Relaxed structures from a DFT study of the aqueous equilibrium [CoCl4(H2O)2]⁻ ⇌ [CoCl4(OH)]²⁻ + H2O + H⁺

They can include metastable forms and fragments. Learned potentials proposed many of the starting structures.

A dissolved species (4 Cl, 1 Co, 4 H and 2 O atoms, charge -1, singlet), relaxed in B3LYP-D4 in a continuum of water:
11
pbc="F F F"
Co 0.299 -0.151 0.39
Cl -1.668 -0.702 1.427
Cl 1.262 -2.115 0.915
Cl 2.077 0.503 -0.896
Cl 1.085 0.907 2.212
O -0.591 1.539 -0.201
O -0.481 -0.985 -1.254
H 0.1 2.091 -0.613
H 0.111 -1.686 -1.579
H -0.9 2.042 0.573
H -1.295 -1.443 -0.973

A dissolved species (4 Cl, 1 Co, 4 H and 2 O atoms, charge -1, singlet), relaxed in B3LYP-D4 in a continuum of water:
11
pbc="F F F"
Co -0.177 -0.442 -0.189
Cl 0.789 -2.091 -1.375
Cl -0.766 0.717 -2.072
Cl 0.527 -1.316 1.809
Cl -2.17 -1.478 -0.073
O -0.921 1.082 0.875
O 1.536 0.587 -0.233
H -0.887 0.818 1.812
H 1.646 0.939 -1.135
H 2.291 -0.01 -0.089
H -1.867 1.194 0.671

A dissolved species (4 Cl, 1 Co, 4 H and 2 O atoms, charge -1, singlet), relaxed in B3LYP-D4 in a continuum of water:
11
pbc="F F F"
Co 0.249 0.112 0.581
Cl 1.058 1.687 1.967
Cl -1.874 0.271 1.413
Cl 2.22 -0.057 -0.581
Cl 0.791 -1.567 1.977
O -0.264 1.536 -0.735
O -0.491 -1.218 -0.723
H 0.333 1.463 -1.501
H -1.1 -1.824 -0.266
H -1.159 1.366 -1.077
H 0.238 -1.771 -1.056

A dissolved species (4 Cl and 1 Co atoms, charge -1, singlet), relaxed in B3LYP-D4 in a continuum of water:
5
pbc="F F F"
Co -0.036 -0.272 0.177
Cl 1.811 -0.406 1.336
Cl -0.591 1.745 0.669
Cl -2.001 -1.032 -0.4
Cl 0.817 -0.035 -1.782

A dissolved species (4 Cl, 1 Co, 4 H and 2 O atoms, charge -1, singlet), relaxed in B3LYP-D4 in a continuum of water:
11
pbc="F F F"
Co 0.484 0.315 -0.285
Cl 0.135 1.704 -2.021
Cl 0.813 -1.489 -1.65
Cl -0.081 1.91 1.265
Cl 2.675 0.806 -0.177
O -1.46 -0.177 -0.293
O 0.692 -0.941 1.265
H -1.974 0.593 0.012
H 0.206 -0.575 2.025
H 0.269 -1.793 1.06
H -1.758 -0.352 -1.202

A dissolved species (4 Cl, 1 Co, 4 H and 2 O atoms, charge -1, singlet), relaxed in B3LYP-D4 in a continuum of water:
11
pbc="F F F"
Co -0.494 -0.287 -0.296
Cl 0.653 0.32 -2.187
Cl -1.394 -0.685 1.767
Cl -0.444 -2.473 -0.822
Cl -2.501 0.023 -1.261
O -0.441 1.652 0.215
O 1.301 -0.464 0.581
H -0.198 1.739 1.153
H 1.961 -0.717 -0.088
H 0.273 2.084 -0.289
H 1.283 -1.193 1.226

A dissolved species (4 Cl, 1 Co, 4 H and 2 O atoms, charge -1, singlet), relaxed in B3LYP-D4 in a continuum of water:
11
pbc="F F F"
Co -0.365 0.65 -0.014
Cl -2.519 1.236 0.255
Cl -0.63 0.207 -2.246
Cl 0.088 0.76 2.229
Cl 0.256 2.781 -0.378
O 1.545 0.065 -0.249
O -0.861 -1.273 0.3
H 1.852 -0.433 0.529
H -0.62 -1.814 -0.473
H 1.621 -0.54 -1.008
H -0.367 -1.639 1.054

A dissolved species (4 Cl and 1 Co atoms, charge -1, quintet), relaxed in B3LYP-D4 in a continuum of water:
5
pbc="F F F"
Co 0 0 0.001
Cl 0.991 1.789 0.835
Cl -1.077 0.497 -1.863
Cl -1.502 -0.8 1.408
Cl 1.589 -1.486 -0.382

A dissolved species (4 Cl, 1 Co, 2 H and 1 O atoms, charge -1, quintet), relaxed in B3LYP-D4 in a continuum of water:
8
pbc="F F F"
Co -0.145 -0.752 -0.151
Cl -0.82 -2.945 -0.392
Cl -0.917 -0.013 -2.128
Cl -1.523 -0.209 1.548
Cl 1.987 -1.225 0.274
O 0.624 1.452 0.027
H 0.914 1.631 0.936
H -0.12 2.06 -0.114

A dissolved species (4 Cl, 1 Co, 2 H and 1 O atoms, charge -1, quintet), relaxed in B3LYP-D4 in a continuum of water:
8
pbc="F F F"
Co -0.095 -0.759 -0.084
Cl -0.894 -2.9 -0.395
Cl -0.927 0.103 -1.998
Cl -1.325 -0.293 1.752
Cl 2.041 -1.323 0.081
O 0.666 1.43 0.23
H 0.147 1.801 0.964
H 0.387 1.94 -0.549

A dissolved species (4 Cl, 1 Co, 4 H and 2 O atoms, charge -1, singlet), relaxed in B3LYP-D4 in a continuum of water:
11
pbc="F F F"
Co -0.176 -0.445 -0.185
Cl 0.783 -2.084 -1.39
Cl -0.797 0.72 -2.056
Cl 0.558 -1.323 1.8
Cl -2.162 -1.491 -0.046
O -0.912 1.073 0.893
O 1.532 0.593 -0.249
H -0.856 0.808 1.83
H 1.602 0.984 -1.139
H 2.293 -0.009 -0.166
H -1.863 1.175 0.709

A dissolved species (4 Cl, 1 Co, 4 H and 2 O atoms, charge -1, singlet), relaxed in B3LYP-D4 in a continuum of water:
11
pbc="F F F"
Co -0.179 -0.438 -0.194
Cl 0.795 -2.102 -1.352
Cl -0.724 0.711 -2.097
Cl 0.485 -1.303 1.823
Cl -2.182 -1.458 -0.107
O -0.934 1.096 0.848
O 1.542 0.577 -0.211
H -0.887 0.843 1.789
H 1.68 0.915 -1.115
H 2.288 -0.023 -0.037
H -1.883 1.183 0.652

A dissolved species with 12 outer waters (4 Cl, 1 Co, 24 H and 12 O atoms, charge -1, quintet), relaxed in B3LYP-D4 in a continuum of water:
41
pbc="F F F"
Co 3.261 0.913 3.105
Cl 4.645 1.674 1.563
Cl 1.138 1.228 2.503
Cl 3.512 1.985 4.995
Cl 3.641 -1.251 3.322
O -2.85 2.024 -1.191
H -3.677 2.418 -1.508
H -3.021 1.043 -1.125
O 0.417 -3.095 0.124
H 0.083 -2.643 0.937
H 0.076 -2.545 -0.615
O -0.717 -0.131 -4.258
H -0.693 0.746 -3.797
H -1.6 -0.183 -4.654
O 3.528 -0.201 -1.03
H 4.028 0.32 -0.379
H 3.392 -1.081 -0.59
O -2.726 -0.368 1.928
H -2.554 0.608 1.873
H -3.45 -0.473 2.564
O -0.533 2.156 -2.736
H 0.101 1.791 -2.08
H -1.387 2.176 -2.246
O -3.083 -0.639 -0.836
H -3.034 -0.651 0.146
H -2.177 -0.906 -1.133
O 3.092 -2.574 0.252
H 3.238 -2.307 1.175
H 2.12 -2.777 0.201
O -2.301 2.294 1.498
H -1.39 2.605 1.603
H -2.47 2.307 0.524
O -0.541 -1.23 -1.703
H -0.612 -1.022 -2.663
H 0.004 -0.488 -1.342
O 1.04 0.849 -0.834
H 1.965 0.499 -0.936
H 0.958 1.067 0.109
O -0.409 -1.777 2.414
H -1.257 -1.293 2.265
H 0.241 -1.069 2.554

A dissolved species with 12 outer waters (4 Cl, 1 Co, 24 H and 12 O atoms, charge -1, quintet), relaxed in B3LYP-D4 in a continuum of water:
41
pbc="F F F"
Co -1.652 -2.344 3.605
Cl -2.189 -0.282 3.069
Cl -3.383 -3.521 4.27
Cl -0.162 -2.4 5.222
Cl -0.787 -3.273 1.764
O 2.108 -1.736 2.102
H 1.3 -2.272 1.985
H 2.579 -2.159 2.838
O -2.337 2.42 -0.203
H -2.668 3.315 -0.034
H -1.988 2.43 -1.134
O 1.303 3.093 -1.741
H 1.948 2.516 -2.216
H 1.091 2.603 -0.916
O 2.196 -1.071 -2.432
H 1.28 -0.886 -2.112
H 2.695 -1.363 -1.634
O 3.67 -1.832 -0.202
H 3.12 -1.823 0.616
H 3.98 -2.747 -0.281
O -1.165 2.142 -2.659
H -0.312 2.597 -2.464
H -0.952 1.204 -2.447
O -4.121 0.329 -0.139
H -3.529 1.121 -0.155
H -4.753 0.476 -0.859
O 3.08 1.419 -3.073
H 2.775 0.494 -2.87
H 2.989 1.507 -4.034
O 0.29 1.574 0.377
H -0.622 1.927 0.437
H 0.565 1.322 1.292
O -0.286 -0.292 -1.568
H -1.037 -0.862 -1.271
H -0.056 0.271 -0.791
O 1.075 0.735 2.876
H 0.212 0.523 3.268
H 1.462 -0.143 2.65
O -2.455 -1.772 -0.743
H -2.184 -2.191 0.091
H -3.082 -1.051 -0.486

A dissolved species with 12 outer waters (4 Cl, 1 Co, 28 H and 14 O atoms, charge -1, singlet), relaxed in B3LYP-D4 in a continuum of water:
47
pbc="F F F"
Co 1.129 -1.773 -0.307
Cl 2.185 -3.686 -0.955
Cl 0.302 -1.508 -2.453
Cl 2.013 -1.964 1.793
Cl -0.716 -2.937 0.35
O 0.262 -0.08 0.179
O 2.688 -0.66 -0.751
H 0.266 0.171 1.145
H 2.6 -0.124 -1.584
H 3.548 -1.152 -0.803
H -0.691 0.031 -0.106
O -2.254 0.54 -0.423
H -2.821 0.295 0.353
H -2.612 0.069 -1.21
O -3.626 -0.157 1.814
H -3.908 0.615 2.327
H -2.874 -0.55 2.329
O 2.302 0.993 -2.873
H 1.862 1.644 -2.271
H 1.568 0.451 -3.213
O 4.922 -2.19 -0.761
H 4.31 -2.949 -0.868
H 5.435 -2.165 -1.584
O -1.133 3.287 2.185
H -1.288 3.327 1.21
H -0.598 4.069 2.389
O -1.441 -1.269 3.03
H -1.151 -1.833 2.284
H -0.814 -0.512 3.011
O -3.127 -3.57 -1.746
H -3.194 -2.692 -2.174
H -2.359 -3.461 -1.154
O 1.168 2.406 -0.824
H 0.283 2.827 -0.867
H 0.969 1.53 -0.431
O -1.525 3.133 -0.531
H -1.894 2.211 -0.571
H -2.157 3.699 -0.999
O -2.804 -0.922 -2.687
H -3.058 -0.504 -3.525
H -1.836 -1.076 -2.751
O 0.192 0.944 2.668
H 1.157 1.123 2.72
H -0.253 1.815 2.514
O 2.968 0.997 2.41
H 3.162 1.489 1.597
H 2.846 0.069 2.112

A dissolved species with 12 outer waters (4 Cl, 1 Co, 28 H and 14 O atoms, charge -1, singlet), relaxed in B3LYP-D4 in a continuum of water:
47
pbc="F F F"
Co 0.303 -1.249 -0.341
Cl 1.215 -2.727 -1.822
Cl -0.782 -0.125 -2.043
Cl 1.422 -2.286 1.384
Cl -1.518 -2.583 -0.046
O -0.435 0.105 0.89
O 1.851 -0.052 -0.483
H -0.369 -0.127 1.85
H 1.697 0.755 -1.036
H 2.69 -0.48 -0.819
H -1.401 0.302 0.711
O 1.574 -0.796 -4.323
H 0.887 -0.143 -4.108
H 1.476 -1.452 -3.598
O -2.95 0.79 0.372
H -3.132 0.364 -0.481
H -3.584 0.389 1.028
O -4.492 -0.385 2.246
H -4.714 0.203 2.984
H -3.794 -0.995 2.597
O 1.315 2.294 -1.778
H 0.928 2.657 -0.936
H 0.557 1.907 -2.251
O 4.127 0.159 -3.763
H 3.22 -0.121 -4.029
H 4.03 1.106 -3.505
O -2.457 -2.083 2.931
H -2.157 -2.292 2.017
H -1.713 -1.559 3.3
O -2.449 3.5 0.331
H -2.727 2.553 0.302
H -2.679 3.856 -0.541
O -0.154 -0.645 3.494
H 0.218 -0.039 4.154
H 0.578 -1.232 3.211
O 4.081 -1.2 -1.403
H 3.642 -2.038 -1.629
H 4.178 -0.726 -2.272
O -2.872 -4.42 4.361
H -2.726 -3.58 3.864
H -3.51 -4.186 5.052
O 0.243 2.882 0.624
H 0.131 1.925 0.8
H -0.683 3.202 0.51
O 3.727 2.803 -2.986
H 2.86 2.695 -2.528
H 4.346 3.073 -2.291

A dissolved species (4 Cl, 1 Co, 3 H and 2 O atoms, charge -2, singlet), relaxed in B3LYP-D4 in a continuum of water:
10
pbc="F F F"
Co -0.167 -0.169 0.196
Cl -1.578 1.309 -0.957
Cl -0.532 -1.76 -1.434
Cl 0.267 1.478 1.776
Cl 1.451 -1.516 1.156
O 1.311 0.684 -0.924
O -1.547 -0.897 1.233
H 0.81 1.305 -1.486
H -1.803 -1.689 0.737
H 1.788 1.256 -0.296

A dissolved species (4 Cl, 1 Co, 3 H and 2 O atoms, charge -2, singlet), relaxed in B3LYP-D4 in a continuum of water:
10
pbc="F F F"
Co -0.252 0.069 0.257
Cl -1.666 1.499 -0.894
Cl -0.575 -1.538 -1.384
Cl 0.142 1.698 1.844
Cl 1.403 -1.277 1.232
O 1.286 0.821 -0.854
O -1.635 -0.663 1.288
H 2.059 0.346 -0.493
H -1.935 -1.414 0.754
H 1.171 0.458 -1.75

A dissolved species (4 Cl, 1 Co, 3 H and 2 O atoms, charge -2, singlet), relaxed in B3LYP-D4 in a continuum of water:
10
pbc="F F F"
Co -0.199 -0.435 0.229
Cl 0.177 -2.573 0.895
Cl -2.395 -0.43 1.024
Cl -0.882 -1.116 -1.872
Cl 0.554 0.469 2.238
O 1.553 -0.221 -0.487
O -0.431 1.477 -0.368
H 1.517 -0.711 -1.322
H 0.445 1.555 -0.797
H -0.34 1.987 0.459

A dissolved species (4 Cl, 1 Co, 3 H and 2 O atoms, charge -2, singlet), relaxed in B3LYP-D4 in a continuum of water:
10
pbc="F F F"
Co 0.188 0.502 -0.193
Cl -0.242 1.035 -2.423
Cl -2.09 0.515 0.29
Cl 2.441 0.247 -0.624
Cl 0.44 2.675 0.417
O 0.492 -0.158 1.57
O -0.045 -1.454 -0.628
H 0.182 -1.77 0.27
H -0.356 -0.008 2.014
H -1.009 -1.583 -0.692

A dissolved species (4 Cl, 1 Co, 3 H and 2 O atoms, charge -2, singlet), relaxed in B3LYP-D4 in a continuum of water:
10
pbc="F F F"
Co -0.222 -0.259 -0.132
Cl 0.364 1.099 -1.954
Cl -1.007 1.609 0.996
Cl 0.657 -2.094 -1.231
Cl -0.531 -1.522 1.783
O -1.938 -0.624 -0.787
O 1.647 0.194 0.553
H -2.491 0.037 -0.344
H 2.008 0.739 -0.172
H 1.513 0.82 1.286

A dissolved species (4 Cl, 1 Co, 3 H and 2 O atoms, charge -2, singlet), relaxed in B3LYP-D4 in a continuum of water:
10
pbc="F F F"
Co 0.226 -0.426 0.136
Cl 0.556 -0.403 2.419
Cl -0.256 -0.25 -2.133
Cl 0.826 -2.604 -0.055
Cl 2.422 0.368 -0.207
O -1.597 -0.849 0.421
O -0.267 1.538 0.247
H -1.914 -1.086 -0.463
H -0.605 1.741 -0.645
H 0.607 1.973 0.279

A dissolved species (4 Cl, 1 Co, 1 H and 1 O atoms, charge -2, quintet), relaxed in B3LYP-D4 in a continuum of water:
7
pbc="F F F"
Co -0.074 -0.292 0.049
Cl 1.427 -1.841 -0.707
Cl -1.95 -1.395 -1.029
Cl 1.79 1.138 0.994
Cl -0.821 -0.8 2.147
O -0.512 1.259 -0.861
H 0.139 1.931 -0.594

A dissolved species (4 Cl, 1 Co, 3 H and 2 O atoms, charge -2, quintet), relaxed in B3LYP-D4 in a continuum of water:
10
pbc="F F F"
Co -0.082 -0.336 -0.642
Cl 0.735 -0.924 -2.774
Cl -2.27 -1.246 -0.908
Cl 2.061 0.981 0.13
Cl 0.772 -2.228 0.446
O -0.684 1.395 -0.969
O -0.544 0.258 1.689
H 0.057 1.997 -0.78
H -0.371 -0.602 2.107
H 0.327 0.703 1.702

A dissolved species (4 Cl, 1 Co, 3 H and 2 O atoms, charge -2, quintet), relaxed in B3LYP-D4 in a continuum of water:
10
pbc="F F F"
Co 0.494 0.11 0.392
Cl 2.316 0.412 1.847
Cl -0.206 2.512 0.357
Cl 0.704 -2.332 0.261
Cl 1.752 0.452 -1.59
O -1.167 -0.372 -1.302
O -0.933 -0.097 1.582
H -1.037 -1.332 -1.2
H -1.322 0.785 1.71
H -0.6 -0.139 -2.058

A dissolved species with 12 outer waters (4 Cl, 1 Co, 25 H and 13 O atoms, charge -2, quintet), relaxed in B3LYP-D4 in a continuum of water:
43
pbc="F F F"
Co 1.342 1.303 -1.702
Cl 0.116 -0.845 -2.142
Cl 0.588 2.193 -3.673
Cl 2.434 3.377 -0.999
Cl 3.292 0.244 -1.904
O 0.24 1.547 -0.219
H 0.546 2.34 0.254
O -1.555 -2.226 0.294
H -1.053 -1.916 -0.485
H -2.48 -1.946 0.102
O -3.392 0.935 1.526
H -3.742 0.211 0.962
H -2.486 0.629 1.757
O -0.717 -0.04 1.773
H -1.005 -0.876 1.334
H -0.405 0.521 1.019
O -2.933 0.286 -2.411
H -2.045 -0.118 -2.471
H -2.773 1.092 -1.859
O 1.992 -2.451 -0.087
H 1.431 -3.194 0.184
H 1.47 -1.981 -0.773
O 3.436 1.719 1.677
H 2.903 0.894 1.732
H 3.137 2.167 0.863
O 4.474 -3.279 -1.071
H 4.538 -4.226 -0.877
H 3.59 -3.015 -0.729
O -4.015 -1.094 -0.324
H -4.839 -1.555 -0.542
H -3.719 -0.641 -1.158
O -1.478 4.41 -2.339
H -1.908 3.803 -1.702
H -0.806 3.846 -2.765
O 1.995 -0.657 2.044
H 1.034 -0.436 2.079
H 2.059 -1.288 1.289
O 2.772 -1.96 4.343
H 2.464 -1.51 3.519
H 2.074 -2.6 4.547
O -2.347 2.322 -0.667
H -2.816 1.981 0.13
H -1.411 2.034 -0.531

A dissolved species with 12 outer waters (4 Cl, 1 Co, 25 H and 13 O atoms, charge -2, quintet), relaxed in B3LYP-D4 in a continuum of water:
43
pbc="F F F"
Co 0.427 -0.462 0.102
Cl -1.103 -2.264 -0.693
Cl 0.416 0.444 -2.002
Cl 1.83 1.392 0.935
Cl 2.069 -1.985 0.51
O -0.807 -0.05 1.369
H -0.68 0.756 1.924
O -3.407 0.705 0.731
H -3.671 0.682 1.675
H -2.5 0.328 0.767
O 4.069 1.36 -1.393
H 3.379 1.384 -0.698
H 4.133 0.404 -1.634
O 3.109 2.809 -3.525
H 3.771 3.497 -3.687
H 3.469 2.292 -2.762
O 0.921 -3.98 -2.456
H 0.296 -3.502 -1.867
H 0.352 -4.498 -3.045
O -3.513 0.589 3.607
H -2.753 1.206 3.579
H -3.081 -0.296 3.563
O -1.199 2.145 3.029
H -1.578 2.716 2.311
H -0.571 2.702 3.512
O -2.367 3.331 0.878
H -2.792 2.463 0.687
H -1.583 3.377 0.281
O 2.087 -1.802 -3.71
H 1.687 -2.62 -3.327
H 1.527 -1.087 -3.353
O -0.026 3.48 -0.614
H -0.133 2.967 -1.431
H 0.589 2.925 -0.087
O -1.967 -1.709 3.249
H -2.37 -2.448 2.742
H -1.476 -1.199 2.563
O 4.159 -1.354 -1.938
H 3.487 -1.524 -2.645
H 3.689 -1.616 -1.124
O -2.938 -3.675 1.501
H -2.592 -4.562 1.686
H -2.358 -3.326 0.79

A dissolved species with 12 outer waters (4 Cl, 1 Co, 27 H and 14 O atoms, charge -2, quintet), relaxed in B3LYP-D4 in a continuum of water:
46
pbc="F F F"
Co -0.187 1.065 0.52
Cl 1.428 1.602 2.249
Cl 0.092 3.307 -0.604
Cl -0.468 -1.265 1.562
Cl 1.5 0.239 -0.958
O -1.514 0.387 -1.171
O -1.631 1.62 1.412
H -1.396 -0.586 -1.315
H -2.533 1.193 1.412
H -1.185 0.817 -2.002
O 4.526 1.209 -0.483
H 3.703 0.843 -0.862
H 4.221 2.082 -0.146
O -4.096 1.256 -1.221
H -4.588 0.921 -1.985
H -3.193 0.853 -1.276
O 2.322 -2.695 1.039
H 2.95 -1.947 1.192
H 1.446 -2.293 1.224
O 1.577 -2.855 -1.7
H 1.886 -2.978 -0.774
H 1.623 -1.884 -1.789
O -1.21 -2.375 -1.286
H -0.304 -2.636 -1.566
H -1.108 -2.283 -0.317
O -3.55 -2.081 1.735
H -2.584 -1.915 1.695
H -3.743 -2.589 0.931
O 2.751 -4.712 2.87
H 2.606 -3.999 2.201
H 2.957 -5.501 2.346
O -3.091 3.89 -0.999
H -3.498 3.005 -1.111
H -2.145 3.704 -0.842
O 3.219 3.513 0.483
H 2.751 2.983 1.165
H 2.508 3.667 -0.166
O -0.618 1.854 -3.295
H 0.153 1.426 -3.699
H -0.238 2.468 -2.629
O -4.15 0.616 1.457
H -4.039 -0.359 1.534
H -4.335 0.779 0.505
O 3.856 -0.469 1.719
H 4.244 0.043 0.976
H 3.083 0.079 1.971

A dissolved species with 12 outer waters (4 Cl, 1 Co, 27 H and 14 O atoms, charge -2, quintet), relaxed in B3LYP-D4 in a continuum of water:
46
pbc="F F F"
Co 0.534 0.176 2.02
Cl 2.369 -0.257 3.489
Cl 0.071 2.338 3.065
Cl 0.812 -2.108 0.947
Cl 2.018 1.17 0.427
O -0.982 0.613 0.466
O -0.826 -0.547 3.071
H -1.888 0.249 0.663
H -1.156 0.137 3.678
H -0.736 0.194 -0.396
O -3.499 -0.375 0.706
H -3.43 -0.914 -0.113
H -3.426 -1.037 1.434
O 1.404 2.727 -2.355
H 1.518 2.353 -1.46
H 0.621 3.325 -2.277
O -0.382 -0.881 -1.74
H 0.18 -1.421 -1.15
H 0.223 -0.505 -2.434
O 3.066 -3.215 -1.031
H 2.589 -3.751 -1.683
H 2.381 -2.959 -0.376
O -1.465 3.297 0.396
H -1.317 2.323 0.312
H -0.977 3.495 1.217
O -2.892 -2.267 2.65
H -2.595 -2.885 1.944
H -2.096 -1.709 2.836
O -0.734 4.423 -1.96
H -1.024 4.055 -1.085
H -1.484 4.275 -2.555
O 1.353 0.211 -3.51
H 2.159 -0.125 -3.049
H 1.303 1.152 -3.218
O 3.465 -0.596 -1.886
H 3.087 -0.123 -1.118
H 3.366 -1.547 -1.651
O 3.795 2.609 3.573
H 4.727 2.359 3.482
H 3.309 1.76 3.496
O -2.861 -1.971 -1.506
H -3.323 -2.187 -2.329
H -1.993 -1.577 -1.768
O -1.919 -3.739 0.464
H -2.311 -3.216 -0.272
H -1.037 -3.334 0.589
